Relaxed structures from a DFT study of these cases:
- C in place of one Si atom in the top plane of the Si-terminated tetragonal WSi2(112) surface
- C in place of one Si atom 0.5 Å below the Si-terminated tetragonal WSi2(112) surface
- C in place of one Si atom 2.5 Å below the Si-terminated tetragonal WSi2(112) surface
- C in place of one Si atom 4.4 Å below the Si-terminated tetragonal WSi2(112) surface

They can include metastable forms, forms that only their symmetry keeps from distorting, and reference structures, such as a clean host or a free molecule. Many lattices were held, and may come from another functional. Learned potentials proposed many of the starting structures, and made any amorphous part.

A slab (1 C, 47 Si and 20 W atoms), relaxed in rev-vdW-DF2 with the first 20 atoms held:
68
Lattice="9.1245 0 0 -4.5622 9.0855 0 0 0 24" pbc="T T F"
Si 2.281 3.577 5.5
Si 6.843 3.577 5.5
Si -2.281 8.12 5.5
Si 2.281 8.12 5.5
Si 0 2.423 6.17
Si 4.562 2.423 6.17
Si 0 6.966 6.17
Si 4.562 6.966 6.17
W 2.281 1.302 6.821
W 6.843 1.302 6.821
W -2.281 5.844 6.821
W 2.281 5.844 6.821
Si 0 0.18 7.473
Si 4.562 0.18 7.473
Si 0 4.723 7.473
Si 4.562 4.723 7.473
Si 2.281 3.569 8.143
Si 6.843 3.569 8.143
Si -2.281 8.111 8.143
Si 2.281 8.111 8.143
W -0.002 2.441 8.824
W 4.562 2.443 8.816
W 0 6.98 8.821
W 4.565 6.981 8.819
Si 2.279 1.304 9.423
Si 6.841 1.3 9.417
Si -2.282 5.842 9.417
Si 2.281 5.842 9.42
Si 0 0.155 10.107
Si 4.557 0.155 10.108
Si 0.004 4.696 10.112
Si 4.569 4.705 10.122
W 2.289 3.579 10.778
W 6.842 3.563 10.778
W -2.282 8.106 10.767
W 2.275 8.11 10.774
Si 4.563 2.446 11.445
Si 0.014 2.443 11.465
Si 0.001 6.977 11.457
Si 4.558 6.981 11.452
Si 2.262 1.29 12.102
Si 6.842 1.273 12.085
Si -2.272 5.834 12.087
Si 2.295 5.845 12.116
W 0.006 0.147 12.724
W 4.548 0.167 12.727
W 0.007 4.705 12.749
W 4.569 4.693 12.769
Si 7.032 3.477 13.311
Si 2.293 3.552 13.371
Si -2.288 8.085 13.363
Si 2.261 8.11 13.378
Si 4.448 2.319 14.134
Si 0.004 7.007 14.233
Si 4.54 7.053 14.186
Si -0.032 2.473 14.35
W 6.838 1.239 14.613
C 5.658 3.697 14.613
W -2.309 5.83 14.623
W 2.272 1.252 14.686
W 2.277 5.792 14.67
Si 4.588 0.15 15.386
Si -0.018 0.174 15.364
Si -0.093 4.788 15.432
Si 4.603 5.002 15.573
Si 1.954 3.468 15.858
Si -2.153 8.007 15.903
Si 2.383 8.05 15.909

A slab (1 C, 47 Si and 20 W atoms), relaxed in rev-vdW-DF2 with the first 20 atoms held:
68
Lattice="9.1245 0 0 -4.5622 9.0855 0 0 0 24" pbc="T T F"
Si 2.281 3.577 5.5
Si 6.843 3.577 5.5
Si -2.281 8.12 5.5
Si 2.281 8.12 5.5
Si 0 2.423 6.17
Si 4.562 2.423 6.17
Si 0 6.966 6.17
Si 4.562 6.966 6.17
W 2.281 1.302 6.821
W 6.843 1.302 6.821
W -2.281 5.844 6.821
W 2.281 5.844 6.821
Si 0 0.18 7.473
Si 4.562 0.18 7.473
Si 0 4.723 7.473
Si 4.562 4.723 7.473
Si 2.281 3.569 8.143
Si 6.843 3.569 8.143
Si -2.281 8.111 8.143
Si 2.281 8.111 8.143
W 0 2.442 8.827
W 4.562 2.438 8.821
W 0 6.981 8.825
W 4.562 6.983 8.816
Si 2.28 1.303 9.42
Si 6.843 1.304 9.42
Si -2.281 5.845 9.419
Si 2.28 5.845 9.419
Si 0 0.158 10.091
Si 4.563 0.155 10.105
Si 0 4.697 10.111
Si 4.562 4.695 10.11
W 2.288 3.571 10.778
W 6.837 3.571 10.778
W -2.286 8.121 10.781
W 2.286 8.121 10.781
Si 4.561 6.97 11.434
Si 4.561 2.439 11.453
Si -0.001 2.451 11.468
Si -0.001 6.995 11.454
Si 2.275 1.298 12.095
Si 6.851 1.298 12.095
Si -2.276 5.84 12.103
Si 2.275 5.838 12.101
W 0 4.716 12.736
W 4.562 4.704 12.739
W 0 0.133 12.769
W 4.563 0.178 12.754
Si 2.272 3.559 13.372
Si 6.852 3.559 13.366
Si -2.281 8.092 13.368
Si 2.281 8.092 13.369
Si 4.564 6.932 14.103
Si 4.557 2.458 14.229
Si 0.001 7.048 14.213
Si 0.002 2.737 14.395
C 0 0.847 14.741
W 2.16 1.238 14.658
W 6.966 1.235 14.66
W -2.282 5.815 14.679
W 2.284 5.817 14.679
Si 4.553 4.715 15.348
Si 4.564 0.231 15.378
Si -0.002 4.847 15.455
Si 2.298 3.492 15.942
Si 6.724 3.481 15.923
Si -2.187 8.039 15.874
Si 2.188 8.039 15.881

A slab (1 C, 47 Si and 20 W atoms), relaxed in rev-vdW-DF2 with the first 20 atoms held:
68
Lattice="9.1245 0 0 -4.5622 9.0855 0 0 0 24" pbc="T T F"
Si 2.281 3.577 5.5
Si 6.843 3.577 5.5
Si -2.281 8.12 5.5
Si 2.281 8.12 5.5
Si 0 2.423 6.17
Si 4.562 2.423 6.17
Si 0 6.966 6.17
Si 4.562 6.966 6.17
W 2.281 1.302 6.821
W 6.843 1.302 6.821
W -2.281 5.844 6.821
W 2.281 5.844 6.821
Si 0 0.18 7.473
Si 4.562 0.18 7.473
Si 0 4.723 7.473
Si 4.562 4.723 7.473
Si 2.281 3.569 8.143
Si 6.843 3.569 8.143
Si -2.281 8.111 8.143
Si 2.281 8.111 8.143
W 0 2.44 8.823
W 4.56 2.436 8.819
W 0.001 6.983 8.824
W 4.562 6.983 8.813
Si 2.28 1.301 9.422
Si 6.843 1.3 9.415
Si -2.281 5.848 9.42
Si 2.28 5.844 9.42
Si -0.002 0.164 10.101
Si 4.561 0.153 10.109
Si 0.003 4.7 10.113
Si 4.566 4.696 10.107
W 2.283 3.567 10.779
W 6.846 3.568 10.759
W -2.292 8.122 10.777
W 2.293 8.114 10.78
Si 4.558 2.431 11.449
Si 4.558 6.986 11.438
Si 0.002 2.44 11.476
Si -0.002 6.99 11.473
Si 2.267 1.299 12.112
Si 6.852 1.302 12.078
Si -2.257 5.833 12.093
Si 2.28 5.83 12.108
W 4.565 0.17 12.737
W 0.004 4.708 12.728
W 4.572 4.696 12.719
W 0 0.134 12.793
Si 2.181 8.076 13.34
Si 2.284 3.562 13.387
Si 6.861 3.556 13.351
Si -2.258 8.088 13.365
Si 4.681 6.856 14.055
Si 4.545 2.48 14.229
Si 0.009 2.57 14.34
Si 0.046 7.044 14.331
W 6.887 1.319 14.603
W 2.199 1.246 14.665
W -2.25 5.786 14.671
W 2.317 5.801 14.66
C 0.019 0.671 14.941
Si 4.638 0.284 15.391
Si 4.569 4.688 15.355
Si 0.027 4.768 15.388
Si 3.415 8.301 15.512
Si 2.219 3.494 15.926
Si 6.748 3.486 15.901
Si -1.984 8.012 15.856

A slab (1 C, 47 Si and 20 W atoms), relaxed in rev-vdW-DF2 with the first 20 atoms held:
68
Lattice="9.1245 0 0 -4.5622 9.0855 0 0 0 24" pbc="T T F"
Si 2.281 3.577 5.5
Si 6.843 3.577 5.5
Si -2.281 8.12 5.5
Si 2.281 8.12 5.5
Si 0 2.423 6.17
Si 4.562 2.423 6.17
Si 0 6.966 6.17
Si 4.562 6.966 6.17
W 2.281 1.302 6.821
W 6.843 1.302 6.821
W -2.281 5.844 6.821
W 2.281 5.844 6.821
Si 0 0.18 7.473
Si 4.562 0.18 7.473
Si 0 4.723 7.473
Si 4.562 4.723 7.473
Si 2.281 3.569 8.143
Si 6.843 3.569 8.143
Si -2.281 8.111 8.143
Si 2.281 8.111 8.143
W -0.01 2.443 8.824
W 4.572 2.444 8.823
W 0 6.978 8.825
W 4.562 6.978 8.825
Si 2.281 1.304 9.414
Si 6.843 1.309 9.433
Si -2.282 5.834 9.412
Si 2.28 5.841 9.417
Si -0.003 0.159 10.113
Si 4.566 0.159 10.112
Si 0.002 4.694 10.109
Si 4.562 4.693 10.109
W -2.283 8.124 10.739
W 2.283 3.571 10.769
W 6.842 3.578 10.839
W 2.282 8.114 10.775
Si -0.009 2.427 11.472
Si 4.57 2.427 11.473
Si 0.007 6.971 11.457
Si 4.552 6.973 11.457
Si -2.282 5.92 12.048
Si 2.284 1.29 12.087
Si 6.843 1.292 12.147
Si 2.28 5.82 12.083
W 0.018 0.142 12.732
W 4.544 0.136 12.726
W -0.061 4.674 12.738
W 4.628 4.676 12.745
C 6.845 4.118 13.001
Si 2.271 3.537 13.332
Si 2.28 8.034 13.334
Si -2.283 8.109 13.345
Si 0.002 2.38 14.225
Si 4.587 2.388 14.216
Si 0 7.013 14.262
Si 4.561 7.006 14.258
W 2.281 5.772 14.619
W -2.282 5.86 14.6
W 6.844 1.04 14.679
W 2.286 1.27 14.655
Si 6.881 3.41 14.816
Si 0.026 0.124 15.376
Si 4.543 0.126 15.374
Si -0.03 4.775 15.384
Si 4.62 4.758 15.393
Si 2.41 3.475 15.82
Si -2.278 8.032 15.891
Si 2.289 7.957 15.911

A slab (1 C, 47 Si and 20 W atoms), relaxed in rev-vdW-DF2 with the first 20 atoms held:
68
Lattice="9.1245 0 0 -4.5622 9.0855 0 0 0 24" pbc="T T F"
Si 2.281 3.577 5.5
Si 6.843 3.577 5.5
Si -2.281 8.12 5.5
Si 2.281 8.12 5.5
Si 0 2.423 6.17
Si 4.562 2.423 6.17
Si 0 6.966 6.17
Si 4.562 6.966 6.17
W 2.281 1.302 6.821
W 6.843 1.302 6.821
W -2.281 5.844 6.821
W 2.281 5.844 6.821
Si 0 0.18 7.473
Si 4.562 0.18 7.473
Si 0 4.723 7.473
Si 4.562 4.723 7.473
Si 2.281 3.569 8.143
Si 6.843 3.569 8.143
Si -2.281 8.111 8.143
Si 2.281 8.111 8.143
W 0.011 2.438 8.812
W 4.552 2.434 8.81
W 0.002 6.983 8.813
W 4.559 6.988 8.802
Si 2.282 1.3 9.421
Si 6.842 1.296 9.42
Si -2.282 5.837 9.421
Si 2.279 5.847 9.421
Si -0.003 0.162 10.113
Si 4.569 0.161 10.11
Si -0.007 4.705 10.117
Si 4.565 4.7 10.096
W 6.845 3.565 10.713
W 2.273 3.574 10.765
W -2.277 8.093 10.766
W 2.281 8.124 10.769
Si -0.005 6.969 11.445
Si 4.572 6.974 11.435
Si -0.035 2.465 11.453
Si 4.612 2.471 11.464
Si 2.306 1.299 12.072
Si -2.31 5.724 12.103
Si 2.302 5.835 12.099
Si 6.844 1.374 12.157
W 4.564 0.148 12.725
W 0.016 0.172 12.736
W 4.52 4.729 12.704
W 0.003 4.69 12.788
Si -2.267 8.073 13.328
Si 2.29 8.083 13.331
Si 2.277 3.55 13.359
Si 0.099 2.339 14.072
Si 4.664 2.442 14.075
Si 0.032 7.047 14.206
Si 4.598 7.019 14.197
C -1.055 3.788 14.51
W 2.33 1.266 14.649
W -2.223 5.791 14.623
W 6.881 1.169 14.691
W 2.316 5.79 14.676
Si 4.606 4.792 15.284
Si 0.056 0.164 15.39
Si 4.57 0.151 15.351
Si 0.05 4.966 15.594
Si 6.521 3.385 15.742
Si 2.575 3.434 15.863
Si -2.341 7.995 15.855
Si 2.251 8.022 15.869

A slab (1 C, 47 Si and 20 W atoms), relaxed in rev-vdW-DF2 with the first 20 atoms held:
68
Lattice="9.1245 0 0 -4.5622 9.0855 0 0 0 24" pbc="T T F"
Si 2.281 3.577 5.5
Si 6.843 3.577 5.5
Si -2.281 8.12 5.5
Si 2.281 8.12 5.5
Si 0 2.423 6.17
Si 4.562 2.423 6.17
Si 0 6.966 6.17
Si 4.562 6.966 6.17
W 2.281 1.302 6.821
W 6.843 1.302 6.821
W -2.281 5.844 6.821
W 2.281 5.844 6.821
Si 0 0.18 7.473
Si 4.562 0.18 7.473
Si 0 4.723 7.473
Si 4.562 4.723 7.473
Si 2.281 3.569 8.143
Si 6.843 3.569 8.143
Si -2.281 8.111 8.143
Si 2.281 8.111 8.143
W -0.001 2.439 8.821
W 0 6.989 8.818
W 4.561 7.001 8.797
W 4.561 2.443 8.88
Si 2.282 1.282 9.419
Si 6.841 1.283 9.419
Si -2.268 5.841 9.414
Si 2.268 5.84 9.415
Si 4.566 4.79 10.035
Si 0.002 0.152 10.119
Si 0.001 4.693 10.1
Si 4.562 0.189 10.182
W 2.331 3.545 10.751
W 6.794 3.546 10.75
W -2.289 8.087 10.76
W 2.287 8.088 10.761
C 4.561 3.02 11.055
Si 0.002 2.422 11.457
Si 0.001 6.96 11.453
Si 4.563 6.97 11.485
Si 2.359 1.278 12.091
Si 6.769 1.279 12.092
Si -2.282 5.809 12.09
Si 2.285 5.808 12.091
W 4.565 4.592 12.626
W 0.002 0.144 12.724
W 0.001 4.663 12.7
W 4.565 0.061 12.784
Si 2.279 3.504 13.336
Si 6.852 3.505 13.338
Si -2.294 8.06 13.345
Si 2.299 8.06 13.34
Si -0.01 2.43 14.238
Si 4.556 2.399 14.187
Si -0.01 6.975 14.213
Si 4.557 7.009 14.305
W -2.285 5.758 14.636
W 2.297 5.756 14.636
W 2.282 1.217 14.655
W 6.855 1.216 14.654
Si -0.032 4.688 15.329
Si 4.529 4.665 15.268
Si -0.015 0.158 15.368
Si 4.536 0.155 15.392
Si 2.086 7.962 15.842
Si 2.098 3.44 15.853
Si 6.595 3.428 15.851
Si -2.396 7.97 15.862
